Relaxed crystal structures

CeScCdH7 (P4/nmm), relaxed in r2SCAN+rVV10:
{"group": "P4/nmm", "origin": 2, "cell": {"a": 4.957, "c": 8.755}, "sites": [["Ce", "2c", 0.25, 0.25, 0.2969], ["Sc", "2a", 0.75, 0.25, 0], ["Cd", "2c", 0.25, 0.25, 0.7733], ["H", "2c", 0.25, 0.25, 0.5658], ["H", "4f", 0.75, 0.25, 0.2818], ["H", "8j", 0.0264, 0.0264, 0.1169]]}

CeScCdH7 (Cm), relaxed in r2SCAN+rVV10:
{"group": "Cm", "cell": {"a": 15.271, "b": 3.664, "c": 3.64, "beta": 94.33}, "sites": [["Ce", "2a", 0, 0, 0], ["Sc", "2a", 0.3345, 0, 0.4478], ["Cd", "2a", 0.702, 0, 0.8742], ["H", "2a", 0.0908, 0, 0.5346], ["H", "2a", 0.2543, 0, 0.925], ["H", "2a", 0.3956, 0, 0.9678], ["H", "2a", 0.475, 0, 0.4915], ["H", "2a", 0.5925, 0, 0.034], ["H", "2a", 0.7563, 0, 0.4108], ["H", "2a", 0.8948, 0, 0.4698]]}

CeScCdH7 (P4/nmm), relaxed in r2SCAN+rVV10:
{"group": "P4/nmm", "origin": 2, "cell": {"a": 3.467, "c": 15.452}, "sites": [["Sc", "2c", 0.25, 0.25, 0.0722], ["Ce", "2c", 0.25, 0.25, 0.7477], ["Cd", "2c", 0.25, 0.25, 0.4374], ["H", "2a", 0.75, 0.25, 0], ["H", "4f", 0.75, 0.25, 0.1478], ["H", "4f", 0.75, 0.25, 0.3489], ["H", "2c", 0.25, 0.25, 0.9396], ["H", "2c", 0.25, 0.25, 0.2411]]}

CeScCdH7 (C2/m), relaxed in r2SCAN+rVV10:
{"group": "C2/m", "cell": {"a": 6.154, "b": 3.558, "c": 41.861, "beta": 92.62}, "sites": [["Ce", "4i", 0.0826, 0, 0.2643], ["Ce", "4i", 0.3909, 0, 0.1849], ["Sc", "4i", 0.3017, 0, 0.8932], ["Sc", "4i", 0.3451, 0, 0.0357], ["Cd", "4i", 0.1396, 0, 0.3893], ["Cd", "4i", 0.4572, 0, 0.3384], ["H", "4i", 0.0113, 0, 0.0355], ["H", "4i", 0.0331, 0, 0.1083], ["H", "4i", 0.0631, 0, 0.2048], ["H", "4i", 0.246, 0, 0.7197], ["H", "4i", 0.2663, 0, 0.7865], ["H", "4i", 0.2869, 0, 0.8426], ["H", "4i", 0.3155, 0, 0.9414], ["H", "4i", 0.3293, 0, 0.9868], ["H", "4i", 0.3404, 0, 0.5209], ["H", "4i", 0.3469, 0, 0.5387], ["H", "4i", 0.3602, 0, 0.0848], ["H", "4i", 0.3746, 0, 0.1302], ["H", "4i", 0.4082, 0, 0.2386], ["H", "4i", 0.4238, 0, 0.2904]]}

CeScCdH7 (P1), relaxed in r2SCAN+rVV10:
{"group": "P1", "cell": {"a": 4.988, "b": 5.06, "c": 15.848, "alpha": 91.33, "beta": 82.6, "gamma": 88.71}, "sites": [["Ce", "1a", 0, 0, 0], ["Sc", "1a", 0.4713, 0.4598, 0.0013], ["Ce", "1a", 0.9284, 0.5199, 0.1715], ["Sc", "1a", 0.4034, -0.011, 0.1665], ["Ce", "1a", 0.358, 0.5355, 0.3394], ["Sc", "1a", 0.8303, 0.0025, 0.3435], ["Ce", "1a", 0.2972, 0.0533, 0.5138], ["Sc", "1a", 0.7594, 0.4994, 0.5063], ["Cd", "1a", 0.8073, 0.1759, 0.6891], ["Cd", "1a", 0.3326, 0.6493, 0.6878], ["Cd", "1a", 1.0225, 0.4531, 0.8303], ["Cd", "1a", 0.537, 0.9302, 0.8303], ["H", "1a", 0.2875, 0.2398, 0.8972], ["H", "1a", 0.7716, 0.272, 0.9199], ["H", "1a", 0.3079, 0.7235, 0.9214], ["H", "1a", 0.7911, 0.7396, 0.9045], ["H", "1a", 0.2641, 0.2833, 0.0973], ["H", "1a", 0.679, 0.2592, 0.0919], ["H", "1a", 0.2598, 0.7431, 0.0809], ["H", "1a", 0.678, 0.7506, 0.0812], ["H", "1a", 0.1502, 0.2407, 0.2556], ["H", "1a", 0.6508, 0.2412, 0.2553], ["H", "1a", 0.1423, 0.8326, 0.2602], ["H", "1a", 0.6493, 0.8323, 0.2501], ["H", "1a", 0.0461, 0.286, 0.4198], ["H", "1a", 0.6279, 0.3004, 0.4144], ["H", "1a", 0.0384, 0.7843, 0.4312], ["H", "1a", 0.6132, 0.7787, 0.4302], ["H", "1a", 0.0041, 0.3684, 0.5909], ["H", "1a", 0.5201, 0.3311, 0.6119], ["H", "1a", 0.0676, 0.8857, 0.6367], ["H", "1a", 0.5683, 0.7873, 0.5872], ["H", "1a", 0.481, 0.0706, 0.0023], ["H", "1a", 0.0475, 0.4749, 0.0143], ["H", "1a", -0.002, 0.0095, 0.1497], ["H", "1a", 0.423, 0.5825, 0.1914], ["H", "1a", 0.4116, 0.0286, 0.3596], ["H", "1a", 0.8691, 0.5921, 0.3212], ["H", "1a", 0.7761, 0.1116, 0.5122], ["H", "1a", 0.3496, 0.518, 0.4977]]}

CeScCdH7 (Pm), relaxed in r2SCAN+rVV10:
{"group": "Pm", "cell": {"a": 3.747, "b": 3.395, "c": 16.02, "beta": 90.34}, "sites": [["Sc", "1a", 0.294, 0, 0.0598], ["Sc", "1b", 0.7355, 0.5, 0.9263], ["Ce", "1a", 0.2503, 0, 0.7551], ["Ce", "1b", 0.7783, 0.5, 0.2326], ["Cd", "1a", 0.7697, 0, 0.4477], ["Cd", "1b", 0.2736, 0.5, 0.5305], ["H", "1a", 0.8683, 0, 0.9861], ["H", "1b", 0.145, 0.5, 0.002], ["H", "1a", 0.7888, 0, 0.1323], ["H", "1b", 0.2351, 0.5, 0.8533], ["H", "1a", 0.7789, 0, 0.8468], ["H", "1b", 0.2546, 0.5, 0.1408], ["H", "1a", 0.4038, 0, 0.9393], ["H", "1b", 0.6124, 0.5, 0.0451], ["H", "1a", 0.2793, 0, 0.2394], ["H", "1b", 0.7535, 0.5, 0.7533], ["H", "1a", 0.7818, 0, 0.3338], ["H", "1b", 0.276, 0.5, 0.6494], ["H", "1a", -0.1384, 0, 0.6192], ["H", "1a", 0.755, 0, 0.6603]]}

CeScCdH7 (C2/m), relaxed in r2SCAN+rVV10:
{"group": "C2/m", "cell": {"a": 31.46, "b": 3.502, "c": 3.623, "beta": 96.44}, "sites": [["Ce", "4i", 0.1294, 0, 0.1267], ["Sc", "4i", 0.284, 0, 0.329], ["Cd", "4i", 0.4574, 0, 0.4537], ["H", "4i", 0.0791, 0, 0.5829], ["H", "4i", 0.1777, 0, 0.7009], ["H", "4i", 0.2204, 0, 0.3458], ["H", "4i", 0.25, 0, 0.8285], ["H", "4i", 0.3216, 0, 0.8464], ["H", "4i", 0.3674, 0, 0.3771], ["H", "4i", 0.4224, 0, 0.9219]]}

CeScCdH7 (P-1), relaxed in r2SCAN+rVV10:
{"group": "P-1", "cell": {"a": 3.601, "b": 3.466, "c": 66.558, "alpha": 88.42, "beta": 91.32, "gamma": 90.29}, "sites": [["Ce", "2i", 0.2577, 0.2376, 0.0237], ["Ce", "2i", 0.8235, 0.6761, 0.1389], ["Ce", "2i", 0.3389, 0.1514, 0.1862], ["Ce", "2i", 0.9055, 0.5899, 0.3013], ["Sc", "2i", 0.7379, 0.7151, 0.0653], ["Sc", "2i", 0.3428, 0.1985, 0.0973], ["Sc", "2i", 0.8169, 0.6288, 0.2278], ["Sc", "2i", 0.4229, 0.112, 0.2599], ["Cd", "2i", 0.4205, 0.0699, 0.3429], ["Cd", "2i", 0.4411, 0.5532, 0.3777], ["Cd", "2i", -0.0479, 0.0405, 0.4045], ["Cd", "2i", 0.4632, 0.5276, 0.4294], ["H", "2i", 0.752, 0.2501, 0.0003], ["H", "2i", 0.8707, 0.2064, 0.0812], ["H", "2i", 0.8306, 0.1886, 0.1154], ["H", "2i", 0.7909, 0.2253, 0.0467], ["H", "2i", 0.4076, 0.2154, 0.0676], ["H", "2i", 0.3255, 0.1759, 0.1382], ["H", "2i", 0.2098, 0.7073, 0.0813], ["H", "2i", 0.2506, 0.7252, 0.0471], ["H", "2i", 0.29, 0.6884, 0.1158], ["H", "2i", 0.6728, 0.6983, 0.0949], ["H", "2i", 0.7557, 0.7378, 0.0242], ["H", "2i", 0.8332, 0.1638, 0.1628], ["H", "2i", 0.3292, 0.6637, 0.1622], ["H", "2i", 0.9495, 0.1201, 0.2438], ["H", "2i", 0.912, 0.1022, 0.2778], ["H", "2i", 0.8714, 0.1391, 0.2092], ["H", "2i", 0.4871, 0.129, 0.23], ["H", "2i", 0.4078, 0.0901, 0.2997], ["H", "2i", 0.2908, 0.621, 0.2437], ["H", "2i", 0.3318, 0.639, 0.2096], ["H", "2i", 0.3684, 0.6022, 0.278], ["H", "2i", 0.7517, 0.6121, 0.2574], ["H", "2i", 0.837, 0.6516, 0.1865], ["H", "2i", 0.9141, 0.0765, 0.327], ["H", "2i", 0.4101, 0.578, 0.3234], ["H", "2i", 0.0089, 0.0111, 0.4785], ["H", "2i", 0.9736, 1.0167, 0.4674], ["H", "2i", 0.5207, 0.5028, 0.4946]]}

CeScCdH7 (Immm), relaxed in r2SCAN+rVV10:
{"group": "Immm", "cell": {"a": 3.448, "b": 3.87, "c": 30.738}, "sites": [["Ce", "4i", 0, 0, 0.199], ["Sc", "4i", 0, 0, 0.3811], ["Cd", "4i", 0, 0, 0.0433], ["H", "4i", 0, 0, 0.3113], ["H", "4j", 0.5, 0, 0.0813], ["H", "4j", 0.5, 0, 0.1527], ["H", "4j", 0.5, 0, 0.252], ["H", "4j", 0.5, 0, 0.4257], ["H", "8l", 0, 0.2611, 0.1361]]}

CeScCdH7 (C2/m), relaxed in r2SCAN:
{"group": "C2/m", "cell": {"a": 31.548, "b": 3.514, "c": 3.641, "beta": 96.45}, "sites": [["Ce", "4i", 0.1294, 0, 0.1262], ["Sc", "4i", 0.2839, 0, 0.3281], ["Cd", "4i", 0.4574, 0, 0.4536], ["H", "4i", 0.0792, 0, 0.5826], ["H", "4i", 0.1776, 0, 0.7008], ["H", "4i", 0.2208, 0, 0.3493], ["H", "4i", 0.2498, 0, 0.831], ["H", "4i", 0.3217, 0, 0.8457], ["H", "4i", 0.3674, 0, 0.3778], ["H", "4i", 0.4222, 0, 0.9222]]}

CeScCdH7 (C2/m), relaxed in r2SCAN+rVV10:
{"group": "C2/m", "cell": {"a": 35.813, "b": 3.47, "c": 6.343, "beta": 96.18}, "sites": [["Ce", "4i", 0.0486, 0, 0.3629], ["Ce", "4i", 0.1334, 0, 0.7097], ["Sc", "4i", 0.3666, 0, 0.7916], ["Sc", "4i", 0.4571, 0, 0.1414], ["Cd", "4i", 0.2192, 0, 0.4358], ["Cd", "4i", 0.2787, 0, 0.1057], ["H", "4i", 0.0158, 0, 0.6989], ["H", "4i", 0.042, 0, 0.0123], ["H", "4i", 0.0705, 0, 0.7322], ["H", "4i", 0.1151, 0, 0.3439], ["H", "4i", 0.1295, 0, 0.0521], ["H", "4i", 0.1739, 0, 0.2659], ["H", "4i", 0.1989, 0, 0.7173], ["H", "4i", 0.3333, 0, 0.0624], ["H", "4i", 0.3435, 0, 0.4819], ["H", "4i", 0.3941, 0, 0.1166], ["H", "4i", 0.4037, 0, 0.487], ["H", "4i", 0.4237, 0, 0.8377], ["H", "4i", 0.4662, 0, 0.4528], ["H", "4i", 0.4832, 0, 0.8382]]}

PrScCdH7 (C2/m), no spin, relaxed in r2SCAN+rVV10:
{"group": "C2/m", "cell": {"a": 35.958, "b": 3.511, "c": 6.373, "beta": 96.18}, "sites": [["Pr", "4i", 0.0482, 0, 0.3619], ["Pr", "4i", 0.1344, 0, 0.7186], ["Sc", "4i", 0.3674, 0, 0.7778], ["Sc", "4i", 0.4567, 0, 0.1389], ["Cd", "4i", 0.2184, 0, 0.4346], ["Cd", "4i", 0.2783, 0, 0.1126], ["H", "4i", 0.0164, 0, 0.7035], ["H", "4i", 0.0418, 0, 0.0074], ["H", "4i", 0.0711, 0, 0.7319], ["H", "4i", 0.1161, 0, 0.3491], ["H", "4i", 0.1293, 0, 0.063], ["H", "4i", 0.1748, 0, 0.2592], ["H", "4i", 0.2018, 0, 0.7214], ["H", "4i", 0.3306, 0, 0.0553], ["H", "4i", 0.3397, 0, 0.4791], ["H", "4i", 0.3932, 0, 0.1119], ["H", "4i", 0.4, 0, 0.4963], ["H", "4i", 0.4232, 0, 0.8384], ["H", "4i", 0.4651, 0, 0.4479], ["H", "4i", 0.4838, 0, 0.8426]]}

PrScCdH7 (C2/m), no spin, relaxed in r2SCAN+rVV10:
{"group": "C2/m", "cell": {"a": 31.823, "b": 3.495, "c": 3.629, "beta": 96.1}, "sites": [["Pr", "4i", 0.1288, 0, 0.1204], ["Sc", "4i", 0.2839, 0, 0.3278], ["Cd", "4i", 0.458, 0, 0.4524], ["H", "4i", 0.0784, 0, 0.5831], ["H", "4i", 0.1778, 0, 0.6943], ["H", "4i", 0.2224, 0, 0.353], ["H", "4i", 0.2496, 0, 0.8331], ["H", "4i", 0.3213, 0, 0.8461], ["H", "4i", 0.3684, 0, 0.3771], ["H", "4i", 0.4229, 0, 0.9229]]}

CeScCdH7 (C2/m), relaxed in r2SCAN:
{"group": "C2/m", "cell": {"a": 36.021, "b": 3.481, "c": 6.367, "beta": 96.31}, "sites": [["Ce", "4i", 0.0485, 0, 0.3639], ["Ce", "4i", 0.1332, 0, 0.7122], ["Sc", "4i", 0.3669, 0, 0.7894], ["Sc", "4i", 0.4572, 0, 0.1403], ["Cd", "4i", 0.2191, 0, 0.4393], ["Cd", "4i", 0.2789, 0, 0.1041], ["H", "4i", 0.0157, 0, 0.7005], ["H", "4i", 0.0421, 0, 0.0131], ["H", "4i", 0.0704, 0, 0.7334], ["H", "4i", 0.115, 0, 0.3458], ["H", "4i", 0.1295, 0, 0.0544], ["H", "4i", 0.1741, 0, 0.2703], ["H", "4i", 0.1987, 0, 0.7183], ["H", "4i", 0.3333, 0, 0.0604], ["H", "4i", 0.344, 0, 0.4792], ["H", "4i", 0.3941, 0, 0.1153], ["H", "4i", 0.4039, 0, 0.4855], ["H", "4i", 0.4237, 0, 0.8367], ["H", "4i", 0.4659, 0, 0.4509], ["H", "4i", 0.4832, 0, 0.8384]]}
